Relaxed structures: Fm-3m GdSb(100) on Pnnm OsAs2(101)

2 cells of GdSb(100) on 1 of OsAs2(101), with [010] along [010]; the film is strained by −0.4% and −0.5% in the plane and +0.4% along its normal. The learned potential PET-MAD placed the film on the substrate, for up to three pairs of terminations. DFT then relaxed up to 6 Å on each side of the interface, with the rest of the substrate held and the rest of the film rigid, and the same atoms of each slab alone.

The interface (36 As, 8 Gd, 18 Os and 8 Sb atoms), relaxed in r2SCAN+rVV10:
70
Lattice="6.1967 0 0 0 6.2004 0 0 0 48" pbc="T T F"
As 0.846 1.77 7.278
As 2.245 4.871 7.27
Os 3.012 2.647 7.765
Os 0.082 5.747 7.764
As 3.945 0.378 7.877
As 5.348 3.477 7.879
As 0.824 0.281 9.885
As 2.271 3.384 9.885
Os 3.107 1.085 10.316
Os 6.185 4.184 10.317
As 5.355 1.913 10.736
As 3.938 5.016 10.734
As 2.269 1.863 12.498
As 0.829 4.963 12.498
Os 0 2.668 12.949
Os 3.098 5.769 12.949
As 5.368 0.374 13.4
As 3.927 3.474 13.4
As 2.269 0.385 15.14
As 0.829 3.485 15.14
Os 0 1.19 15.591
Os 3.098 4.29 15.591
As 3.927 1.996 16.042
As 5.368 5.096 16.042
As 0.829 2.007 17.782
As 2.269 5.107 17.782
Os 3.098 2.812 18.233
Os 0 5.913 18.233
As 3.927 0.518 18.684
As 5.368 3.618 18.684
As 0.829 0.529 20.424
As 2.269 3.629 20.424
Os 3.098 1.334 20.875
Os 0 4.434 20.875
As 5.368 2.14 21.326
As 3.927 5.24 21.326
As 2.269 2.151 23.066
As 0.829 5.251 23.066
Os 0 2.956 23.517
Os 3.098 6.056 23.517
As 5.368 0.662 23.968
As 3.927 3.762 23.968
As 2.263 0.661 25.697
As 0.825 3.759 25.714
Os 0.007 1.468 26.14
Os 3.089 4.59 26.19
As 3.928 2.291 26.546
As 5.373 5.374 26.626
As 0.862 2.175 28.386
As 2.206 5.243 28.445
Os 3.117 3.023 28.715
Os 6.168 6.144 28.819
As 3.948 0.779 29.085
As 5.392 3.795 29.193
Gd 3.845 5.079 31.282
Sb 3.39 2.045 31.41
Gd 0.388 2.312 31.404
Sb 0.701 5.49 31.415
Sb 3.544 5.3 34.447
Sb 0.441 2.227 34.513
Gd 3.545 2.21 34.509
Gd 0.434 5.32 34.459
Sb 3.527 2.222 37.545
Sb 0.429 5.322 37.545
Gd 0.429 2.219 37.625
Gd 3.528 5.32 37.625
Gd 3.523 2.22 40.533
Gd 0.425 5.32 40.533
Sb 0.427 2.222 40.784
Sb 3.526 5.322 40.784

The strained slab of Fm-3m GdSb(100) alone (8 Gd and 8 Sb atoms), relaxed in r2SCAN+rVV10:
16
Lattice="6.1967 0 0 0 6.2004 0 0 0 23.04" pbc="T T F"
Sb 3.489 2.228 6.75
Sb 0.39 5.328 6.75
Gd 0.391 2.228 6.971
Gd 3.489 5.329 6.971
Gd 3.489 2.227 9.919
Gd 0.391 5.327 9.918
Sb 0.391 2.227 9.995
Sb 3.489 5.327 9.995
Sb 3.489 2.226 13.026
Sb 0.39 5.326 13.026
Gd 0.391 2.223 13.105
Gd 3.489 5.323 13.105
Gd 3.485 2.223 16.013
Gd 0.387 5.324 16.013
Sb 0.389 2.225 16.264
Sb 3.487 5.325 16.264
